Relaxed structures: ZnTe/Hg0.1875Cd0.5Mg0.3125S0.5Se0.5 on InP(001)

Each layer is strained to the substrate's lattice, and an alloy is one quasirandom cell.

A superlattice of the two layers (Cd13Hg4Mg7S12Se12Te24Zn24), relaxed in r2SCAN:
96
Lattice="8.3226 0 0 0 8.3226 0 0 0 36.9221" pbc="T T T"
Zn 4.187 4.245 0.755
Zn 8.312 4.18 0.8
Zn 4.183 8.23 0.758
Zn 0.01 8.299 0.792
Te 2.1 4.172 2.334
Te 2.104 8.291 2.341
Te 6.239 4.164 2.369
Te 6.249 8.301 2.356
Zn 2.108 2.072 3.886
Zn 6.242 2.065 3.914
Zn 2.101 6.227 3.937
Zn 6.268 6.237 3.944
Te 0.021 2.074 5.47
Te 4.169 2.066 5.493
Te 0.023 6.236 5.514
Te 4.181 6.229 5.509
Zn 0.025 0.01 7.069
Zn 0.025 4.139 7.069
Zn 4.183 4.141 7.073
Zn 4.183 8.313 7.073
Te 2.102 4.153 8.65
Te 6.264 4.151 8.647
Te 2.102 8.318 8.649
Te 6.264 8.317 8.649
Zn 2.104 2.073 10.225
Zn 6.257 2.075 10.225
Zn 2.105 6.237 10.226
Zn 6.259 6.233 10.226
Te 0.018 2.074 11.792
Te 4.177 2.085 11.803
Te 0.019 6.241 11.798
Te 4.177 6.238 11.81
Zn 4.162 0.008 13.376
Zn 8.32 0.001 13.373
Zn 0.021 4.154 13.36
Zn 4.152 4.156 13.393
Te 6.259 4.158 14.934
Te 2.078 0.011 14.952
Te 6.241 0.009 14.952
Te 2.071 4.15 14.972
Zn 6.258 2.1 16.53
Zn 2.06 6.249 16.522
Zn 6.234 6.229 16.508
Zn 2.064 2.073 16.568
Te 8.305 2.006 18.14
Te 4.174 2.11 18.092
Te 4.154 6.212 18.061
Te 8.302 6.346 18.082
Hg 8.299 4.205 19.833
Cd 4.215 8.309 19.869
Cd 4.146 4.175 19.968
Mg 8.234 8.303 20.007
S 2.055 4.19 21.41
S 6.229 4.235 21.432
S 6.254 8.241 21.406
Se 2.047 8.306 21.378
Cd 6.24 2.083 22.779
Mg 6.18 6.235 22.841
Cd 2.051 2.147 22.896
Cd 2.106 6.188 22.976
S 4.249 6.229 24.343
Se 4.186 2.109 24.418
Se 8.212 6.298 24.402
Se 8.267 2.027 24.459
Cd 4.251 4.255 25.948
Cd 4.213 8.246 25.893
Hg 8.216 4.18 26.012
Mg 8.271 8.302 25.971
Se 2.051 0.007 27.396
Se 2.1 4.188 27.48
Se 6.271 8.31 27.541
S 6.189 4.191 27.601
Mg 6.173 2.146 28.929
Cd 2.109 2.067 29.04
Mg 6.238 6.195 28.991
Hg 2.031 6.291 29.103
S 4.243 2.099 30.418
S 4.247 6.236 30.405
Se 8.217 2.027 30.476
S 8.193 6.299 30.471
Cd 4.182 4.175 31.889
Mg 8.214 8.244 31.937
Cd 4.27 8.322 31.852
Hg 8.278 4.217 31.989
Se 2.058 8.292 33.286
S 2.115 4.189 33.365
S 6.277 8.237 33.421
S 6.176 4.237 33.477
Cd 2.091 2.11 34.814
Cd 6.239 2.064 34.799
Cd 2.151 6.213 34.907
Mg 6.171 6.252 34.86
Se 0.001 2.083 36.411
Se 4.17 2.074 36.426
S 4.233 6.24 36.383
Se 8.266 6.234 36.353
